Relaxed point defects in Ge2TeSe7Li8 (Pm)

Each is one defect in a periodic cell, named by the atoms that it adds and removes. Nearby atoms may have rearranged, and its site needn't be the most stable one. Unless it was free, the lattice is the bulk crystal's, which may come from another functional.

Se in place of one Li atom (Ge6Li23Se22Te3, charge +1), relaxed in r2SCAN+rVV10:
54
Lattice="-6.2231 0 -8.1257 -6.1574 -8.2929 -0.0003 -6.0917 8.2929 8.125" pbc="T T T"
Se -10.703 -7.168 -6.534
Li -7.794 -2.562 -5.968
Te -6.921 0.077 -5.586
Se -9.82 -6.282 -4.534
Ge -11.055 -4.139 -4.333
Se -9.589 2.246 -4.262
Se -9.507 -2.371 -4.113
Li -7.764 2.183 -2.487
Li -7.453 -6.241 -2.335
Li -13.857 -2.381 -2.273
Se -12.116 -4.302 -2.235
Se -5.924 -4.23 -2.169
Li -7.749 -2.446 -2.21
Se -12.484 -0.128 -2.051
Se -12.131 4.076 -2.123
Se -6.51 -0.126 -2.04
Li -10.786 1.807 -1.95
Li -4.801 1.705 -1.875
Li -10.777 -2.024 -1.823
Li -4.701 -1.922 -1.766
Li -10.738 6.234 -1.635
Se -9.004 -6.246 -0.291
Se -14.866 2.056 -0.176
Se -8.962 2.063 -0.201
Se -14.987 -2.033 0.042
Se -8.998 -2.011 0.022
Se -2.843 -2.012 -0.007
Ge -13.703 -0.036 -0.026
Ge -7.77 0.018 -0.026
Ge -1.656 0.023 0.084
Li -10.661 2.022 1.647
Li -4.595 2.109 1.601
Se -6.001 -3.899 1.815
Li -4.573 -1.766 1.833
Li -10.68 -1.786 1.865
Se -11.857 4.302 1.911
Li -10.605 6.673 1.866
Li -7.842 -5.575 1.997
Li -7.735 2.632 2.033
Se -5.832 4.317 1.963
Li -13.748 2.587 2.073
Te -6.433 0.186 2.174
Li -7.777 -2.221 2.335
Te -12.527 0.132 2.266
Li -7.686 5.971 2.335
Se -9.445 2.216 3.907
Ge -10.702 4.214 3.991
Ge -4.636 4.226 4.016
Se -9.467 6.232 4.124
Se -9.526 -2.069 4.155
Li -7.493 2.122 5.505
Li -7.6 5.999 5.891
Li -10.586 1.914 6.262
Se -12.297 -0.068 6.469

Se in place of one Li atom (Ge6Li23Se22Te3, charge +3), loosely relaxed in r2SCAN+rVV10:
54
Lattice="-6.2231 0 -8.1257 -6.1574 -8.2929 -0.0003 -6.0917 8.2929 8.125" pbc="T T T"
Se -11.449 -6.046 -7.558
Se -11.871 -4.049 -6.24
Li -7.847 -2.698 -5.94
Te -6.165 0.361 -5.89
Se -9.565 -6.261 -4.081
Se -9.479 -2.17 -4.115
Ge -10.646 -4.217 -4.018
Se -9.629 2.05 -4.044
Li -13.907 -2.243 -2.423
Li -7.696 -5.996 -2.309
Li -7.667 -2.32 -2.29
Li -7.721 2.262 -2.345
Se -12.118 -4.11 -2.22
Se -5.863 -4.167 -2.13
Se -12.103 4.16 -2.082
Se -6.425 -0.023 -2.047
Li -16.94 -1.916 -1.86
Li -10.879 -1.746 -1.913
Se -12.787 0.135 -1.89
Li -4.606 -1.822 -1.813
Li -4.671 1.866 -1.75
Li -10.846 1.894 -1.742
Se -9.072 -2.029 -0.163
Se -15.125 -2.182 -0.054
Ge -7.77 -0.039 -0.082
Se -8.936 2.02 -0.098
Se -8.888 -6.223 0.03
Se -2.658 -2.006 -0.016
Ge -1.525 0.042 0.025
Se -15.201 2.088 -0.016
Ge -13.915 -0.21 0.138
Li -10.784 -1.958 1.707
Li -10.722 1.862 1.676
Li -4.348 -1.651 1.756
Li -4.576 1.823 1.807
Li -10.643 6.331 1.776
Li -7.945 -2.415 2.035
Se -5.807 4.062 1.958
Se -11.972 4.157 1.987
Li -7.7 2.416 2.073
Te -6.496 -0.13 2.195
Li -7.717 5.676 2.25
Te -12.665 -0.031 2.33
Li -13.853 2.446 2.349
Li -7.883 -5.649 2.36
Se -9.447 2.147 3.889
Se -9.519 -2.214 3.962
Ge -4.637 4.084 4.025
Ge -10.692 4.155 3.994
Se -9.462 6.163 4.025
Li -7.547 2.39 5.462
Li -7.58 6.027 5.753
Li -10.662 1.826 5.981
Se -12.415 0.033 6.221

Se in place of one Li atom (Ge6Li23Se22Te3, charge -1), loosely relaxed in r2SCAN+rVV10:
54
Lattice="-6.2231 0 -8.1257 -6.1574 -8.2929 -0.0003 -6.0917 8.2929 8.125" pbc="T T T"
Li -10.689 -6.261 -6.41
Se -12.028 -4.109 -6.205
Te -6.29 0.021 -5.865
Li -13.842 -5.868 -5.806
Li -7.709 -2.387 -5.828
Se -9.426 -5.958 -4.269
Se -9.564 2.1 -4.15
Ge -10.82 -4.088 -4.132
Se -9.557 -2.059 -4.132
Li -13.855 -2.167 -2.508
Li -7.7 -6.083 -2.438
Li -7.818 -2.5 -2.284
Li -7.661 2.364 -2.275
Se -12.182 -3.988 -2.235
Se -5.894 -4.162 -2.08
Se -6.813 -0.085 -2.103
Se -12.605 0.079 -2.069
Se -12.069 4.128 -2.138
Li -16.912 -1.922 -1.892
Li -10.894 -1.812 -1.94
Li -10.799 1.867 -1.893
Li -4.463 -1.419 -1.774
Se -4.669 1.013 -1.116
Se -15.121 2.065 -0.169
Se -9.179 -2.1 -0.083
Se -15.063 -2.026 -0.134
Ge -13.886 0.041 -0.075
Se -9.076 2.021 -0.058
Se -8.613 -6.232 -0.047
Se -2.608 -2.066 -0.011
Ge -7.94 -0.075 -0.002
Ge -1.342 -0.044 0.026
Li -4.679 1.799 1.334
Li -4.522 -1.848 1.691
Li -10.58 6.388 1.749
Li -10.827 -1.926 1.759
Li -10.744 1.956 1.795
Se -5.854 4.092 1.946
Li -13.867 2.622 2.029
Se -11.913 4.227 1.999
Li -7.796 -2.552 2.096
Li -7.756 2.431 2.132
Te -6.596 -0.068 2.206
Te -12.654 0.052 2.192
Li -7.702 5.823 2.157
Se -9.527 -2.189 3.926
Se -9.471 2.181 3.993
Ge -4.606 4.081 3.967
Se -9.406 6.155 4.038
Ge -10.725 4.194 4.067
Li -7.633 2.331 5.737
Li -7.576 6 5.803
Se -12.403 -0.06 6.087
Li -10.739 1.855 6.229

Se in place of one Li atom (Ge6Li23Se22Te3, charge -3), relaxed in r2SCAN+rVV10:
54
Lattice="-6.2231 0 -8.1257 -6.1574 -8.2929 -0.0003 -6.0917 8.2929 8.125" pbc="T T T"
Se -11.051 -7.55 -6.935
Se -12.11 -4.041 -6.059
Li -7.844 -2.467 -6.088
Te -6.724 -0.049 -5.277
Ge -10.825 -4.179 -4.107
Se -9.5 -2.186 -4.122
Se -9.474 2.299 -4.128
Se -9.515 -6.094 -4.015
Li -13.784 -2.263 -2.409
Li -7.727 -5.999 -2.278
Li -7.698 -2.306 -2.311
Li -7.679 2.337 -2.304
Se -5.935 -4.156 -2.13
Se -12.083 -4.12 -2.079
Se -12.428 -0.038 -2.148
Se -12.085 4.18 -2.118
Se -6.479 0.03 -2.021
Li -10.726 -1.891 -1.868
Li -4.65 -1.847 -1.897
Li -10.764 1.89 -1.9
Li -4.587 1.888 -1.81
Se -14.82 2.135 -0.31
Se -14.983 -2.084 -0.185
Se -8.958 -6.137 -0.063
Se -2.933 -2.188 -0.132
Ge -13.74 0.019 -0.108
Se -8.99 2.074 -0.069
Se -8.947 -2.021 -0.019
Ge -7.689 0.039 0.047
Ge -1.458 -0.037 -0.026
Li -4.551 -1.896 1.748
Li -10.764 1.922 1.747
Li -4.466 1.977 1.749
Li -10.622 6.638 1.673
Li -10.715 -1.835 1.779
Se -12.022 4.153 1.952
Se -5.811 4.202 2.011
Li -7.582 -5.88 2.066
Li -14.092 2.433 2.112
Li -7.734 5.865 2.118
Li -7.708 -2.371 2.238
Li -7.755 2.523 2.152
Te -12.661 0.017 2.281
Te -6.413 0.1 2.331
Se -9.468 -2.04 4.015
Se -9.503 2.15 3.95
Ge -10.784 4.132 3.984
Ge -4.572 4.25 4.048
Se -9.466 6.094 3.955
Li -7.539 2.22 5.572
Se -12.618 -0.006 5.684
Li -7.698 6.038 5.821
Li -10.759 -1.645 6.305
Li -10.941 1.723 6.729

Se in place of one Li atom (Ge6Li23Se22Te3, charge +2, atomic moments summing to 0.6 μB), loosely relaxed in r2SCAN+rVV10:
54
Lattice="-6.2231 0 -8.1257 -6.1574 -8.2929 -0.0003 -6.0917 8.2929 8.125" pbc="T T T"
Se -11.324 -6.056 -7.299
Se -12.018 -4.023 -6.07
Li -7.89 -2.719 -5.964
Te -6.257 0.251 -5.971
Se -9.52 -6.176 -4.08
Se -9.473 -2.129 -4.102
Se -9.577 2.1 -4.076
Ge -10.664 -4.171 -3.981
Li -13.876 -2.29 -2.408
Li -7.696 -5.95 -2.298
Li -7.663 -2.31 -2.289
Li -7.699 2.296 -2.332
Se -12.06 -4.114 -2.11
Se -5.874 -4.138 -2.093
Se -12.104 4.117 -2.089
Se -12.636 0.029 -2.005
Se -6.44 -0.004 -2.027
Li -16.974 -1.891 -1.85
Li -10.816 -1.792 -1.871
Li -4.628 -1.82 -1.839
Li -4.657 1.843 -1.808
Li -10.812 1.857 -1.793
Se -14.986 2.022 -0.172
Se -15.107 -2.112 -0.09
Se -9.02 -2.034 -0.116
Ge -1.576 0.035 -0.067
Se -8.949 2.032 -0.088
Se -8.969 -6.248 -0.023
Se -2.74 -2.017 -0.031
Ge -13.833 -0.148 0.026
Ge -7.756 -0.017 -0.049
Li -10.76 -1.963 1.725
Li -10.723 1.891 1.697
Li -4.431 -1.704 1.781
Li -4.589 1.839 1.793
Li -10.623 6.319 1.754
Se -5.823 4.078 1.975
Se -11.98 4.165 1.984
Li -7.924 -2.382 2.107
Li -7.751 2.455 2.123
Li -7.886 -5.681 2.239
Te -6.509 -0.064 2.236
Li -13.862 2.411 2.245
Li -7.713 5.746 2.206
Te -12.611 -0.036 2.262
Se -9.505 2.137 3.938
Se -9.528 -2.19 3.997
Ge -4.63 4.101 4.029
Ge -10.736 4.156 4.02
Se -9.461 6.143 4.012
Li -7.543 2.282 5.48
Li -7.611 5.98 5.764
Se -12.517 0.007 6.101
Li -10.729 1.838 6.136

Se in place of one Ge atom (Ge5Li24Se22Te3, charge +2), loosely relaxed in r2SCAN+rVV10:
54
Lattice="-6.2231 0 -8.1257 -6.1574 -8.2929 -0.0003 -6.0917 8.2929 8.125" pbc="T T T"
Li -10.813 -6.467 -6.164
Se -12.08 -4.208 -6.082
Li -13.939 -5.842 -5.761
Li -7.744 -2.487 -5.747
Te -6.634 -0.006 -5.041
Se -9.655 2.121 -4.151
Se -9.638 -2.107 -4.121
Se -9.506 -6.061 -4.042
Ge -10.864 -4.126 -4.039
Li -7.61 -5.882 -2.443
Li -7.729 -2.494 -2.423
Se -6.34 -0.019 -2.411
Li -7.786 2.461 -2.438
Li -13.947 -2.295 -2.216
Se -5.807 -4.162 -2.08
Se -12.042 4.169 -2.092
Se -12.103 -4.153 -2.023
Se -12.728 0.022 -1.973
Li -4.542 -1.915 -1.875
Li -10.943 -1.801 -1.871
Li -10.924 1.828 -1.902
Li -4.604 1.923 -1.829
Ge -7.906 -0.03 -0.354
Se -9.029 -2.074 -0.209
Se -9.015 2.013 -0.218
Se -8.72 -6.266 -0.073
Se -2.545 -2.056 -0.075
Se -15.32 -1.913 -0.002
Se -1.336 -0.009 -0.031
Ge -13.994 0.053 0.041
Se -15.268 2.058 0.003
Te -6.103 -0.031 1.428
Li -4.444 -2.153 1.675
Li -10.715 -1.867 1.748
Li -10.712 1.921 1.719
Li -4.46 2.097 1.67
Se -5.823 4.179 1.95
Se -11.948 4.18 2
Li -10.772 6.48 1.96
Li -7.662 -2.374 2.095
Li -7.634 2.347 2.072
Li -7.753 5.831 2.108
Te -12.612 0.034 2.224
Li -13.892 2.51 2.174
Se -9.428 -2.16 3.975
Se -9.411 2.107 3.959
Ge -10.671 4.113 4.003
Ge -4.612 4.172 4.001
Se -9.397 6.103 4.029
Li -7.562 5.885 5.654
Se -12.675 0.004 5.867
Li -7.686 2.351 5.863
Li -10.742 -1.814 6.185
Li -10.697 1.789 6.197

Se in place of one Ge atom (Ge5Li24Se22Te3, charge +1, atomic moments summing to 0.6 μB), loosely relaxed in r2SCAN+rVV10:
54
Lattice="-6.2231 0 -8.1257 -6.1574 -8.2929 -0.0003 -6.0917 8.2929 8.125" pbc="T T T"
Li -10.791 -6.441 -6.303
Se -12.029 -4.177 -6.148
Li -7.779 -2.533 -5.871
Te -6.631 0.002 -5.57
Se -9.529 -6.131 -4.105
Ge -10.835 -4.156 -4.089
Se -9.566 -2.163 -4.123
Se -9.593 2.152 -4.132
Li -7.663 -5.924 -2.419
Li -7.698 -2.363 -2.381
Li -7.729 2.329 -2.387
Li -13.886 -2.301 -2.286
Se -6.437 -0.014 -2.178
Se -12.086 -4.169 -2.084
Se -5.863 -4.144 -2.1
Se -12.072 4.17 -2.108
Se -12.633 0.007 -1.996
Li -10.841 -1.842 -1.855
Li -4.63 -1.845 -1.905
Li -4.655 1.847 -1.883
Li -10.845 1.852 -1.865
Se -8.88 -6.17 -0.087
Se -8.959 -2.067 -0.139
Se -2.722 -2.105 -0.089
Se -15.207 -1.971 -0.052
Ge -7.746 -0.025 -0.145
Se -8.966 2.005 -0.146
Ge -13.918 0.025 0.001
Se -1.499 0.012 -0.011
Se -15.17 2.05 -0.048
Li -4.518 -1.973 1.745
Li -10.676 -1.889 1.732
Li -10.677 1.907 1.725
Li -4.53 1.975 1.734
Li -10.745 6.437 1.825
Te -6.353 -0.005 2.014
Se -11.948 4.151 1.972
Se -5.804 4.173 1.953
Li -7.688 -2.445 2.137
Li -7.687 2.447 2.113
Li -7.727 5.834 2.132
Te -12.581 0.013 2.228
Li -13.869 2.471 2.171
Li -7.736 -5.767 2.269
Se -9.439 -2.156 3.984
Se -9.433 2.152 3.976
Ge -10.715 4.137 4.004
Ge -4.603 4.17 4.008
Se -9.448 6.137 3.995
Li -7.605 5.956 5.693
Li -7.642 2.312 5.811
Se -12.582 0.019 5.883
Li -10.732 -1.826 6.216
Li -10.707 1.841 6.227

Te in place of one Li atom (Ge6Li23Se21Te4, charge +1), loosely relaxed in r2SCAN+rVV10:
54
Lattice="-6.2231 0 -8.1257 -6.1574 -8.2929 -0.0003 -6.0917 8.2929 8.125" pbc="T T T"
Te -10.814 -7.224 -6.738
Li -7.823 -2.626 -5.96
Te -7.072 -0.007 -5.471
Se -9.773 -6.283 -4.529
Ge -11.025 -4.183 -4.292
Se -9.565 2.288 -4.245
Se -9.5 -2.405 -4.097
Li -7.728 2.173 -2.469
Li -13.808 -2.424 -2.323
Li -7.407 -6.262 -2.211
Se -12.081 -4.334 -2.194
Se -5.891 -4.242 -2.165
Li -7.724 -2.451 -2.214
Se -12.415 -0.174 -2.077
Se -12.137 4.057 -2.128
Se -6.475 -0.138 -2.007
Li -4.722 1.671 -1.99
Li -10.757 1.794 -1.963
Li -10.739 -2.077 -1.804
Li -4.693 -1.933 -1.781
Li -10.703 6.161 -1.599
Se -9.023 -6.301 -0.258
Se -14.781 2.019 -0.248
Se -8.952 2.045 -0.205
Ge -13.636 -0.099 -0.059
Se -14.888 -2.116 0.011
Se -2.866 -2.09 -0.015
Se -8.961 -2.028 0.038
Ge -7.747 0.009 -0.01
Ge -1.727 -0.042 0.184
Li -10.653 2.011 1.625
Li -4.591 2.109 1.63
Li -10.569 6.554 1.797
Se -6.029 -3.88 1.895
Li -10.654 -1.793 1.863
Li -4.579 -1.79 1.863
Se -11.861 4.274 1.906
Li -7.817 -5.609 2.008
Li -7.715 2.645 1.994
Se -5.811 4.321 1.964
Li -13.757 2.548 2.085
Te -6.422 0.189 2.2
Te -12.503 0.115 2.259
Li -7.655 5.966 2.338
Li -7.786 -2.203 2.379
Se -9.422 2.215 3.868
Ge -10.691 4.202 3.98
Ge -4.628 4.246 4.023
Se -9.46 6.223 4.098
Se -9.543 -2.032 4.183
Li -7.436 2.059 5.425
Li -7.629 5.929 5.901
Li -10.518 1.933 6.19
Se -12.19 -0.075 6.702

Te in place of one Li atom (Ge6Li23Se21Te4, charge +3), loosely relaxed in r2SCAN+rVV10:
54
Lattice="-6.2231 0 -8.1257 -6.1574 -8.2929 -0.0003 -6.0917 8.2929 8.125" pbc="T T T"
Se -11.999 -4.192 -6.334
Li -7.84 -2.635 -6.041
Te -6.589 0.002 -5.842
Ge -11.014 -4.077 -4.257
Se -9.515 -2.268 -4.188
Se -9.544 2.116 -4.123
Se -9.625 -6.168 -3.973
Li -13.842 -2.253 -2.472
Li -7.73 -2.271 -2.311
Li -7.746 2.295 -2.35
Li -7.592 -5.934 -2.236
Se -12.126 -4.129 -2.196
Se -12.585 0.083 -2.105
Se -12.019 4.2 -2.101
Se -5.907 -4.071 -2.045
Se -6.482 0.027 -2.041
Li -10.785 -1.845 -1.91
Li -4.672 -1.748 -1.81
Li -10.741 1.902 -1.827
Li -4.823 1.882 -1.581
Se -8.918 -6.189 -0.076
Se -9.011 -2 -0.119
Se -2.733 -1.96 -0.114
Se -15.155 -1.884 -0.099
Ge -13.737 0.034 -0.099
Ge -1.563 0.082 -0.149
Se -8.956 2.072 -0.065
Ge -7.762 0.016 -0.028
Se -15.228 1.981 0.23
Li -10.87 6.044 1.522
Li -10.682 -2.01 1.723
Li -4.553 -1.875 1.684
Li -10.627 1.869 1.778
Li -4.532 1.86 1.773
Se -12.016 4.027 2.019
Se -5.793 4.093 1.962
Li -7.687 -2.472 2.06
Li -7.709 2.438 2.135
Li -7.701 5.687 2.102
Li -7.753 -5.671 2.198
Te -12.612 -0.032 2.232
Te -6.454 -0.009 2.196
Te -15.997 0.36 2.258
Li -13.833 2.505 2.42
Se -9.429 -2.165 3.923
Ge -4.55 4.138 3.997
Se -9.472 6.128 3.958
Se -9.481 2.188 4.068
Ge -10.81 4.131 4.065
Li -7.369 2.364 5.36
Li -7.554 6.028 5.76
Li -10.687 -1.791 6.118
Se -12.463 0.083 6.059
Li -10.726 1.949 6.369

Te in place of one Li atom (Ge6Li23Se21Te4, charge -1), loosely relaxed in r2SCAN+rVV10:
54
Lattice="-6.2231 0 -8.1257 -6.1574 -8.2929 -0.0003 -6.0917 8.2929 8.125" pbc="T T T"
Li -10.855 -6.499 -6.456
Se -12.074 -4.197 -6.263
Li -7.852 -2.486 -5.971
Te -6.761 0.024 -5.373
Se -9.552 -6.133 -4.209
Ge -10.838 -4.2 -4.217
Se -9.611 -2.167 -4.221
Se -9.625 2.086 -4.097
Li -7.69 -2.2 -2.481
Li -13.826 -2.337 -2.406
Li -7.669 2.283 -2.41
Se -12.068 -4.158 -2.183
Se -5.915 -3.972 -2.186
Se -12.632 0.02 -2.23
Se -12.087 4.167 -2.1
Li -10.836 -1.838 -1.969
Li -4.624 -1.765 -1.92
Se -6.369 0.087 -1.932
Li -4.468 1.893 -1.909
Li -10.848 1.839 -1.838
Se -15.045 -2.03 -0.154
Se -8.972 -1.98 -0.209
Ge -13.878 0.036 -0.215
Se -2.833 -1.949 -0.091
Se -15.048 2.091 -0.147
Se -8.941 2.098 -0.15
Se -9.004 -6.196 0.031
Ge -7.744 0.047 -0.032
Ge -1.758 0.089 0.457
Li -10.83 6.591 1.567
Li -10.622 -2.02 1.68
Li -4.636 -1.932 1.683
Li -10.645 2.141 1.684
Li -4.619 1.892 1.768
Te -12.366 0.048 1.866
Se -11.993 4.268 1.9
Li -7.711 -2.517 1.989
Se -5.848 4.161 1.978
Li -7.735 2.518 2.097
Li -7.688 5.949 2.143
Te -6.547 -0.007 2.23
Li -13.815 2.461 2.202
Li -7.802 -5.744 2.263
Se -9.36 -2.302 3.893
Se -9.443 2.372 3.918
Se -9.487 6.31 3.898
Ge -4.617 4.104 4.014
Ge -10.771 4.332 3.955
Te -12.568 0.041 4.998
Li -7.65 2.349 5.702
Li -7.691 5.994 5.71
Li -10.73 -1.864 6.113
Li -10.854 2.078 6.176
Se -11.914 0.067 7.518

Te in place of one Li atom (Ge6Li23Se21Te4, charge -3), loosely relaxed in r2SCAN+rVV10:
54
Lattice="-6.2231 0 -8.1257 -6.1574 -8.2929 -0.0003 -6.0917 8.2929 8.125" pbc="T T T"
Li -10.724 -6.316 -6.395
Se -12.026 -4.083 -6.247
Li -7.726 -2.43 -5.862
Li -13.812 -5.833 -5.763
Te -6.382 -0.004 -5.649
Se -9.4 -5.896 -4.308
Ge -10.837 -4.054 -4.169
Se -9.521 -2.082 -4.131
Se -9.534 2.171 -4.12
Li -13.895 -2.119 -2.488
Se -6.857 -0.141 -2.5
Li -7.778 -6.099 -2.381
Se -12.229 -3.936 -2.295
Se -12.646 0.092 -2.29
Li -7.854 -2.488 -2.223
Li -7.624 2.32 -2.228
Se -5.92 -4.183 -2.118
Se -12.087 4.144 -2.124
Li -16.932 -1.857 -1.91
Li -10.872 -1.77 -1.937
Li -10.781 1.829 -1.893
Li -4.547 -1.626 -1.839
Te -4.706 0.989 -1.163
Se -15.158 2.074 -0.168
Se -9.171 -2.142 -0.065
Se -15.099 -2.019 -0.124
Ge -13.78 0.053 -0.072
Se -9.038 2.058 -0.081
Se -2.609 -2.098 -0.007
Ge -7.726 -0.078 -0.039
Ge -1.252 -0.058 0.035
Se -8.559 -6.19 0.056
Li -4.625 1.765 1.581
Li -4.524 -1.75 1.718
Li -10.811 -1.88 1.757
Li -10.71 1.881 1.765
Li -10.613 6.439 1.768
Li -13.862 2.583 1.97
Se -5.864 4.097 1.966
Se -11.909 4.205 1.959
Li -7.786 -2.47 2.071
Li -7.736 2.374 2.081
Li -7.715 5.846 2.112
Te -12.668 0.051 2.402
Te -6.559 -0.051 2.571
Se -9.52 -2.182 3.931
Se -9.445 2.192 3.976
Ge -4.622 4.114 3.984
Ge -10.739 4.161 4.028
Se -9.401 6.106 4.026
Li -7.654 2.339 5.765
Li -7.601 6.014 5.823
Se -12.479 -0.04 5.895
Li -10.742 1.81 6.184

Te in place of one Li atom (Ge6Li23Se21Te4, charge +2, atomic moments summing to 0.6 μB), loosely relaxed in r2SCAN+rVV10:
54
Lattice="-6.2231 0 -8.1257 -6.1574 -8.2929 -0.0003 -6.0917 8.2929 8.125" pbc="T T T"
Te -10.888 -7.052 -6.806
Li -7.834 -2.647 -5.954
Te -7 0.027 -5.467
Se -9.74 -6.279 -4.495
Ge -10.96 -4.183 -4.251
Se -9.56 2.236 -4.268
Se -9.506 -2.349 -4.092
Li -7.733 2.145 -2.479
Li -13.85 -2.405 -2.268
Li -7.403 -6.257 -2.232
Se -12.105 -4.33 -2.213
Se -5.884 -4.242 -2.169
Li -7.721 -2.462 -2.206
Se -12.106 4.025 -2.133
Se -12.459 -0.167 -2.04
Se -6.475 -0.156 -2.004
Li -4.743 1.663 -1.969
Li -10.745 1.754 -1.965
Li -10.764 -2.069 -1.771
Li -4.689 -1.936 -1.774
Li -10.724 6.159 -1.631
Se -9.026 -6.304 -0.252
Se -8.94 2.02 -0.214
Se -14.794 2.101 -0.231
Se -8.966 -2.069 0.035
Se -2.817 -2.087 -0.027
Ge -13.666 -0.045 -0.023
Ge -7.756 -0.025 -0.011
Se -15.004 -2 0.073
Ge -1.721 -0.029 0.198
Li -10.651 2.016 1.604
Li -4.621 2.054 1.628
Se -5.893 -3.979 1.83
Li -4.525 -1.766 1.829
Li -10.658 -1.797 1.858
Se -11.867 4.283 1.907
Se -5.809 4.295 1.946
Li -10.661 6.542 1.868
Li -7.889 -5.524 1.973
Li -7.716 2.628 1.974
Li -13.738 2.559 2.112
Te -6.445 0.119 2.214
Li -7.782 -2.284 2.336
Te -12.503 0.127 2.271
Li -7.664 5.955 2.338
Se -9.412 2.224 3.845
Ge -10.686 4.209 3.974
Ge -4.619 4.209 4
Se -9.461 6.237 4.107
Se -9.523 -2.079 4.162
Li -7.419 2.058 5.383
Li -7.66 5.813 5.878
Li -10.474 1.983 6.132
Se -12.098 0.014 6.827

Te in place of one Ge atom (Ge5Li24Se21Te4, charge +2), loosely relaxed in r2SCAN+rVV10:
54
Lattice="-6.2231 0 -8.1257 -6.1574 -8.2929 -0.0003 -6.0917 8.2929 8.125" pbc="T T T"
Li -10.793 -6.459 -6.178
Se -12.065 -4.213 -6.095
Li -13.965 -5.782 -5.745
Li -7.765 -2.531 -5.733
Te -6.632 -0.002 -5.045
Se -9.668 2.1 -4.152
Se -9.497 -6.064 -4.058
Se -9.637 -2.104 -4.109
Ge -10.857 -4.128 -4.045
Li -7.608 -5.898 -2.449
Li -7.732 -2.485 -2.4
Li -7.792 2.438 -2.433
Se -6.345 -0.021 -2.344
Li -13.937 -2.309 -2.226
Se -5.814 -4.168 -2.093
Se -12.044 4.168 -2.099
Se -12.106 -4.162 -2.038
Se -12.729 0.014 -2
Li -4.561 -1.921 -1.88
Li -10.941 -1.805 -1.861
Li -10.927 1.821 -1.898
Li -4.61 1.923 -1.845
Ge -7.887 -0.023 -0.305
Se -9.027 -2.062 -0.195
Se -9.017 2.015 -0.218
Se -8.768 -6.148 -0.075
Se -2.609 -2.154 -0.064
Se -15.311 -1.935 -0.013
Ge -13.991 0.038 0.013
Se -15.268 2.042 -0.019
Te -1.277 -0.006 0.06
Te -6.167 -0.017 1.569
Li -4.476 -2.122 1.697
Li -10.707 1.925 1.712
Li -4.489 2.096 1.665
Li -10.704 -1.859 1.757
Se -5.824 4.195 1.946
Li -10.755 6.47 1.947
Se -11.944 4.186 1.991
Li -7.666 -2.398 2.086
Li -7.648 2.391 2.06
Li -13.885 2.506 2.148
Li -7.749 5.841 2.112
Te -12.609 0.038 2.203
Se -9.401 2.124 3.941
Se -9.409 -2.186 3.967
Ge -10.669 4.12 3.998
Ge -4.614 4.161 3.995
Se -9.401 6.117 4.028
Li -7.566 5.895 5.665
Se -12.595 0.002 5.8
Li -7.68 2.349 5.848
Li -10.712 -1.833 6.16
Li -10.674 1.799 6.161

Te in place of one Ge atom (Ge5Li24Se21Te4, charge +1, atomic moments summing to 0.6 μB), loosely relaxed in r2SCAN+rVV10:
54
Lattice="-6.2231 0 -8.1257 -6.1574 -8.2929 -0.0003 -6.0917 8.2929 8.125" pbc="T T T"
Li -10.782 -6.425 -6.3
Se -12.032 -4.177 -6.147
Li -7.783 -2.531 -5.831
Te -6.577 0.008 -5.445
Se -9.526 -6.115 -4.111
Ge -10.839 -4.144 -4.086
Se -9.575 -2.144 -4.106
Se -9.599 2.127 -4.131
Li -7.665 -5.913 -2.447
Li -7.697 -2.343 -2.358
Li -7.724 2.295 -2.378
Li -13.889 -2.307 -2.286
Se -12.098 -4.168 -2.088
Se -5.87 -4.158 -2.111
Se -6.412 -0.02 -2.091
Se -12.051 4.165 -2.095
Se -12.642 0.005 -2.011
Li -4.635 -1.872 -1.891
Li -10.837 1.832 -1.857
Li -4.659 1.866 -1.883
Li -10.845 -1.838 -1.834
Se -8.908 -6.087 -0.094
Se -2.755 -2.2 -0.081
Se -8.957 -2.059 -0.119
Se -15.236 -1.957 -0.064
Ge -7.738 -0.023 -0.091
Se -15.194 2.041 -0.072
Se -8.96 2.004 -0.134
Ge -13.931 0.027 -0.021
Te -1.413 0.004 -0.006
Li -10.678 -1.888 1.743
Li -10.681 1.919 1.72
Li -4.551 1.977 1.729
Li -4.535 -1.966 1.756
Li -10.737 6.438 1.837
Se -11.956 4.166 1.967
Se -5.812 4.178 1.963
Li -7.687 -2.453 2.128
Te -6.371 0 2.09
Li -13.88 2.483 2.144
Li -7.688 2.459 2.106
Li -7.738 5.84 2.119
Te -12.596 0.022 2.189
Li -7.741 -5.755 2.29
Se -9.419 -2.184 3.972
Se -9.42 2.166 3.958
Ge -10.714 4.143 3.997
Ge -4.597 4.154 4.01
Se -9.446 6.142 4.002
Se -12.564 0.009 5.685
Li -7.603 5.916 5.678
Li -7.636 2.32 5.804
Li -10.723 -1.813 6.159
Li -10.703 1.818 6.165
